Relaxed structures from a DFT study of interstitial O in amorphous In-Ga-Zn oxide (In:Ga:Zn = 1:1:2)

They can include metastable forms and reference structures, such as a clean host or a free molecule. Learned potentials proposed many of the starting structures, and made any amorphous part.

A periodic cell (Ga18In18O91Zn36, charge -2), relaxed in r2SCAN:
163
Lattice="12.8108 0 0 0 12.8108 0 0 0 12.8108" pbc="T T T"
Ga 1.453 0.221 0.053
O 10.666 0.184 0.12
Zn 0.199 4.306 0.165
O 6.781 5.159 0.257
Ga 9.036 12.029 0.27
O 11.921 5.891 0.417
O 2.603 1.537 0.536
Ga 3.24 3.218 0.512
O 3.846 9.083 0.49
Zn 7.277 7.046 0.561
O 8.835 10.19 0.618
O 2.022 4.601 0.669
Zn 1.887 8.629 0.714
In 4.349 11.28 0.759
O 5.227 0.385 1.041
O 12.014 2.713 0.979
O 4.451 5.983 1.304
Ga 6.955 0.828 1.421
Ga 11.428 9.819 1.395
Ga 10.38 3.455 1.504
O 7.104 2.646 1.552
O 0.609 12.756 1.686
Ga 2.717 5.824 1.908
O 0.502 9.589 1.932
In 5.893 4.358 2.031
O 10.809 8.168 1.96
Zn 4.966 8.466 2.014
O 8.168 12.361 1.986
In 11.485 0.614 2.074
O 4.205 3.141 2.129
O 1.773 7.365 2.133
Zn 7.587 9.939 2.097
Zn 3.744 1.028 2.188
O 6.98 7.961 2.177
Zn 11.538 6.346 2.275
O 5.698 10.368 2.29
O 10.129 4.995 2.443
O 10.997 11.323 2.407
O 9.893 2.014 2.496
O 3.316 11.801 2.497
In 1.381 11.227 2.901
Zn 9.384 11.7 3.421
O 2.671 5.065 3.541
O 6.976 5.276 3.522
Ga 0.612 8.244 3.451
Zn 5.002 11.515 3.625
Zn 10.085 8.444 3.734
O 4.712 7.879 3.845
O 12.747 6.447 3.937
O 8.719 9.868 3.894
O 2.985 1.421 3.989
Zn 3.341 3.329 4.031
Zn 8.965 5.1 3.964
O 5.899 0.466 4.071
In 6.728 7.314 4.228
O 11.777 0.99 4.264
O 11.951 8.953 4.406
O 1.974 9.247 4.359
In 10.125 2.404 4.531
O 9.046 0.405 4.673
In 1.017 1.235 4.747
Ga 1.279 5.317 4.731
O 9.516 6.82 4.715
O 1.137 11.948 4.787
O 1.267 3.417 4.993
Ga 3.374 8.22 5.003
O 8.423 3.546 5.192
O 11.222 4.078 5.193
Ga 7.296 0.302 5.254
Zn 4.326 0.747 5.26
Zn 6.618 4.178 5.25
O 4.746 3.696 5.428
O 4.139 11.547 5.381
O 2.699 6.627 5.623
In 11.255 6.227 5.841
O 6.986 8.773 5.785
Ga 8.466 10.094 5.793
Zn 4.319 5.584 5.943
O 10.357 10.921 5.852
Zn 10.676 12.789 5.857
O 6.199 6.072 5.981
O 7.196 11.419 5.991
Ga 11.71 9.679 6.061
In 2.275 10.8 6.105
Zn 5.478 10.428 6.334
O 0.479 5.501 6.485
In 12.609 3.372 6.593
O 3.777 9.21 6.569
O 7.016 1.385 6.726
O 0.666 1.359 6.8
O 10.352 1.653 6.856
O 10.997 8.176 6.927
Zn 8.57 2.53 6.993
O 0.366 10.258 7.012
O 4.008 1.255 7.091
Zn 6.803 7.456 7.213
Zn 4.192 3.194 7.354
Zn 1.929 6.297 7.447
O 3.551 4.997 7.729
O 10.937 5.407 7.74
O 8.749 9.801 7.678
Zn 2.198 1.002 7.901
O 5.472 11.204 8.196
O 2.253 11.767 8.2
In 5.77 0.695 8.276
O 8.058 3.87 8.26
Ga 9.811 8.405 8.319
Zn 9.191 5.361 8.394
O 8.387 7.126 8.438
Zn 3.88 8.678 8.468
Ga 0.432 11.294 8.538
Zn 11.312 1.407 8.568
O 12.424 3.095 8.645
O 2.272 7.628 8.716
O 5.521 7.627 8.693
O 5.354 2.759 8.946
In 7.434 10.79 8.919
O 11.882 12.427 8.978
Zn 4.478 5.946 9.098
Zn 3.89 11.517 9.402
O 2.436 2.054 9.485
In 11.995 4.97 9.526
O 7.374 12.762 9.502
Ga 6.778 3.714 9.558
O 10.539 8.618 9.98
O 6.162 5.366 10.139
O 4.676 0.315 10.194
Zn 0.811 2.43 10.211
In 7.136 7.323 10.201
O 3.728 9.689 10.219
O 0.325 10.43 10.175
O 10.016 5.161 10.303
O 0.094 6.645 10.259
O 10.371 1.659 10.358
Ga 1.871 7.085 10.443
O 7.575 9.352 10.356
Zn 4.063 2.207 10.468
Zn 8.754 0.635 10.649
Zn 9.549 3.347 10.673
O 3.386 6.134 10.748
Zn 12.322 8.604 10.823
O 7.669 2.788 10.857
O 9.514 11.542 11.046
Zn 2 10.242 11.138
In 11.616 11.819 11.1
O 12.555 3.627 11.214
Zn 6.142 12.57 11.346
O 0.253 0.613 11.505
In 9.336 9.415 11.556
O 1.419 8.422 11.678
Ga 4.867 9.184 11.658
O 4.381 3.478 11.912
O 5.804 7.613 11.864
Zn 11.56 1.888 12.024
In 4.905 5.574 12.04
O 8.656 7.301 11.992
O 5.637 10.808 11.987
In 10.14 5.895 12.271
O 11.472 9.873 12.33
O 7.67 0.391 12.39
O 2.461 11.538 12.454
Zn 7.596 3.38 12.672
O 9.556 3.865 12.695

A periodic cell (Ga18In18O91Zn36, charge -2), relaxed in HSE06:
163
Lattice="12.8108 0 0 0 12.8108 0 0 0 12.8108" pbc="T T T"
Ga 1.458 0.225 0.056
O 10.667 0.182 0.122
Zn 0.178 4.312 0.158
O 6.762 5.166 0.256
Ga 9.048 12.026 0.281
O 11.883 5.886 0.41
O 2.605 1.544 0.527
Ga 3.227 3.23 0.519
Zn 7.254 7.057 0.542
O 3.845 9.1 0.494
O 8.814 10.194 0.597
O 1.996 4.59 0.699
Zn 1.89 8.626 0.717
In 4.348 11.295 0.754
O 12.001 2.712 0.969
O 5.235 0.379 1.06
O 4.433 5.943 1.287
Ga 6.965 0.828 1.4
Ga 11.448 9.821 1.397
O 7.088 2.644 1.538
Ga 10.376 3.449 1.508
O 0.606 12.768 1.684
Ga 2.709 5.822 1.914
O 0.519 9.604 1.945
In 5.885 4.353 2.016
O 10.835 8.179 1.972
Zn 4.965 8.524 2.034
O 8.175 12.374 1.98
In 11.483 0.615 2.07
O 4.2 3.147 2.128
O 1.775 7.367 2.134
Zn 7.591 9.928 2.104
Zn 3.737 1.04 2.181
O 6.956 7.958 2.171
Zn 11.523 6.344 2.277
O 5.701 10.396 2.286
O 10.996 11.331 2.384
O 9.913 2.013 2.514
O 10.144 4.97 2.465
O 3.306 11.805 2.478
In 1.38 11.249 2.891
Zn 9.385 11.696 3.412
O 6.971 5.268 3.504
Ga 0.619 8.251 3.459
O 2.69 5.089 3.557
Zn 4.993 11.555 3.611
Zn 10.108 8.441 3.748
O 12.762 6.453 3.932
O 4.703 7.907 3.852
O 8.737 9.866 3.871
O 2.966 1.423 3.986
Zn 3.326 3.332 4.025
Zn 8.973 5.093 3.977
O 5.89 0.476 4.104
In 6.691 7.288 4.205
O 11.777 0.984 4.26
O 11.968 8.96 4.42
O 1.976 9.246 4.376
In 10.137 2.39 4.544
O 9.035 0.389 4.676
In 1.005 1.236 4.736
Ga 1.274 5.322 4.716
O 9.597 6.788 4.711
O 1.128 11.954 4.769
O 1.247 3.425 4.95
Ga 3.375 8.231 5.02
O 8.419 3.521 5.179
O 11.213 4.048 5.249
Zn 6.615 4.177 5.231
Ga 7.293 0.276 5.264
Zn 4.307 0.766 5.267
O 4.742 3.674 5.427
O 4.086 11.568 5.362
O 2.711 6.64 5.632
O 7.093 8.671 5.742
Ga 8.45 10.055 5.771
Zn 4.306 5.56 5.937
In 11.27 6.209 5.868
O 10.337 10.894 5.858
O 7.155 11.361 5.927
Zn 10.64 12.765 5.864
O 6.181 6.054 5.96
Ga 11.702 9.671 6.072
In 2.244 10.803 6.088
Zn 5.411 10.519 6.359
O 0.49 5.494 6.476
In 12.649 3.372 6.589
O 3.779 9.241 6.573
O 7.046 1.327 6.758
O 0.713 1.391 6.781
O 10.332 1.619 6.865
O 10.993 8.18 6.943
Zn 8.563 2.53 6.988
O 0.355 10.278 7.01
O 4.036 1.249 7.111
Zn 6.818 7.421 7.196
Zn 4.212 3.191 7.36
Zn 1.945 6.289 7.441
O 3.558 4.992 7.732
O 8.726 9.802 7.676
O 10.951 5.444 7.771
Zn 2.222 0.996 7.904
O 5.488 11.228 8.213
O 2.25 11.765 8.198
In 5.787 0.709 8.306
O 8.062 3.882 8.253
Ga 9.799 8.414 8.323
Zn 9.204 5.368 8.417
O 8.386 7.127 8.457
Zn 3.88 8.679 8.469
Ga 0.436 11.296 8.543
Zn 11.299 1.411 8.567
O 12.422 3.105 8.631
O 2.285 7.616 8.719
O 5.526 7.627 8.672
In 7.435 10.782 8.922
O 5.372 2.768 8.951
O 11.905 12.44 8.99
Zn 4.474 5.952 9.104
Zn 3.894 11.533 9.406
O 2.441 2.058 9.485
In 11.997 4.966 9.536
O 7.384 12.741 9.516
Ga 6.788 3.736 9.553
O 10.528 8.626 9.983
O 6.164 5.38 10.139
O 4.691 0.328 10.196
Zn 0.809 2.431 10.19
In 7.118 7.342 10.192
O 3.727 9.702 10.218
O 0.324 10.429 10.174
O 10.03 5.144 10.315
O 0.105 6.635 10.252
O 10.371 1.662 10.362
Ga 1.873 7.085 10.442
O 7.58 9.357 10.357
Zn 4.066 2.218 10.467
Zn 8.783 0.598 10.652
Zn 9.538 3.337 10.694
O 3.384 6.135 10.755
Zn 12.319 8.6 10.815
O 7.659 2.808 10.856
O 9.545 11.532 11.045
Zn 1.995 10.238 11.144
In 11.629 11.81 11.103
O 12.564 3.626 11.204
Zn 6.161 12.557 11.338
O 0.253 0.597 11.513
In 9.338 9.417 11.556
O 1.425 8.417 11.678
Ga 4.852 9.193 11.663
O 5.788 7.622 11.847
O 4.357 3.494 11.916
Zn 11.573 1.877 12.022
In 4.899 5.575 12.036
O 8.654 7.3 11.991
O 5.618 10.814 11.985
In 10.116 5.886 12.266
O 11.476 9.874 12.336
O 7.685 0.383 12.386
O 2.464 11.547 12.449
Zn 7.587 3.395 12.669
O 9.543 3.873 12.71

A periodic cell (Ga18In18O90Zn36), relaxed in r2SCAN:
162
Lattice="12.8108 0 0 0 12.8108 0 0 0 12.8108" pbc="T T T"
Ga 1.46 0.212 0.1
O 10.678 0.161 0.106
Zn 0.218 4.273 0.195
O 6.783 5.189 0.27
Ga 9.037 12.014 0.26
O 11.97 5.894 0.406
O 2.618 1.535 0.537
Ga 3.269 3.204 0.479
O 3.846 9.049 0.51
O 2.045 4.577 0.641
Zn 7.327 7.068 0.554
O 8.874 10.176 0.631
Zn 1.912 8.504 0.742
In 4.358 11.264 0.791
O 5.235 0.381 1.038
O 12.017 2.693 0.99
Ga 6.963 0.835 1.406
O 4.404 5.922 1.408
Ga 11.429 9.837 1.383
O 7.129 2.654 1.547
Ga 10.381 3.457 1.465
O 0.648 12.796 1.771
O 0.529 9.567 1.911
In 11.48 0.608 2.041
In 5.936 4.365 2.031
Ga 2.658 5.705 1.981
O 10.845 8.188 1.988
Zn 4.994 8.44 2.015
O 8.164 12.353 1.984
O 4.239 3.14 2.115
Zn 7.594 9.961 2.091
Zn 3.741 1.028 2.178
Zn 11.525 6.379 2.236
O 1.758 7.281 2.233
O 7.015 7.972 2.176
O 5.698 10.356 2.309
O 9.871 2.006 2.439
O 10.176 4.99 2.43
O 11.008 11.332 2.406
O 3.34 11.845 2.538
In 1.426 11.188 2.894
Zn 9.385 11.729 3.412
O 2.253 4.707 3.527
O 7.001 5.297 3.52
Ga 0.57 8.332 3.457
Zn 5.043 11.525 3.64
Zn 10.097 8.52 3.742
Zn 8.96 5.149 3.88
O 4.755 7.849 3.851
O 8.722 9.911 3.915
O 2.92 1.523 3.996
Zn 3.568 3.35 3.973
O 5.876 0.505 4.079
O 12.688 6.584 4.061
O 11.76 1.003 4.242
In 6.801 7.36 4.234
O 1.994 9.271 4.342
In 10.122 2.439 4.444
O 11.94 9.09 4.399
In 0.98 1.101 4.617
O 9.051 0.455 4.675
O 9.49 6.858 4.678
Ga 1.333 5.646 4.756
O 1.109 11.882 4.804
O 11.386 4.065 4.999
Ga 3.427 8.29 4.975
Zn 4.282 0.738 5.242
O 8.522 3.622 5.222
Ga 7.289 0.352 5.252
Zn 6.704 4.23 5.255
O 4.808 3.781 5.387
O 4.131 11.553 5.381
O 2.762 6.651 5.546
In 11.212 6.223 5.771
O 6.983 8.822 5.795
Ga 8.463 10.139 5.812
Zn 10.619 0.006 5.877
O 10.354 10.95 5.921
Zn 4.436 5.669 5.975
O 6.306 6.105 5.993
O 7.2 11.472 5.991
Ga 11.713 9.703 6.095
In 2.287 10.795 6.141
Zn 5.495 10.455 6.346
O 0.713 5.202 6.425
O 1.024 1.905 6.49
O 3.786 9.217 6.575
O 7.063 1.447 6.722
In 12.32 3.38 6.71
O 10.469 1.733 6.853
O 11.012 8.142 6.915
Zn 8.617 2.566 6.993
O 4.073 1.29 7.063
O 0.383 10.241 7.052
Zn 6.875 7.505 7.231
Zn 4.277 3.214 7.326
Zn 2.018 6.154 7.478
O 11.088 5.19 7.617
O 3.681 5.024 7.707
O 8.734 9.794 7.69
Zn 2.236 1.131 7.825
O 5.478 11.213 8.202
O 2.236 11.877 8.156
In 5.81 0.705 8.269
Ga 9.834 8.432 8.324
O 8.226 3.844 8.363
Zn 9.338 5.381 8.373
O 8.466 7.098 8.435
Zn 3.905 8.663 8.477
Ga 0.464 11.292 8.567
Zn 11.208 1.366 8.673
O 12.429 2.95 8.729
O 2.316 7.56 8.678
O 5.571 7.645 8.694
O 5.412 2.781 8.921
In 7.433 10.789 8.958
O 11.907 12.428 8.978
Zn 4.549 5.959 9.132
Zn 3.885 11.542 9.387
O 2.462 2.096 9.455
O 7.392 12.769 9.487
Ga 6.829 3.726 9.558
In 12.116 4.859 9.589
O 10.584 8.632 9.975
O 4.684 0.335 10.181
O 6.213 5.369 10.154
O 0.133 6.608 10.213
In 7.172 7.31 10.209
O 3.72 9.699 10.215
O 0.365 10.438 10.201
Zn 0.839 2.263 10.283
O 10.132 5.159 10.255
O 10.338 1.659 10.413
Zn 4.095 2.239 10.432
Ga 1.901 7.071 10.426
O 7.602 9.333 10.367
Zn 9.52 3.375 10.618
Zn 8.713 0.65 10.683
O 3.429 6.146 10.755
Zn 12.356 8.599 10.822
O 7.667 2.775 10.878
O 9.515 11.535 11.046
In 11.62 11.8 11.112
Zn 2.018 10.224 11.2
O 12.626 3.564 11.254
Zn 6.1 12.581 11.375
O 0.271 0.597 11.533
In 9.362 9.41 11.555
O 1.431 8.382 11.689
Ga 4.864 9.175 11.662
O 4.42 3.488 11.903
O 5.82 7.613 11.88
Zn 11.549 1.886 12.031
O 8.699 7.288 11.976
O 5.625 10.8 11.998
In 4.905 5.594 12.087
In 10.207 5.906 12.22
O 11.493 9.869 12.327
O 7.659 0.369 12.396
O 2.449 11.512 12.532
Zn 7.609 3.411 12.669
O 9.574 3.902 12.661
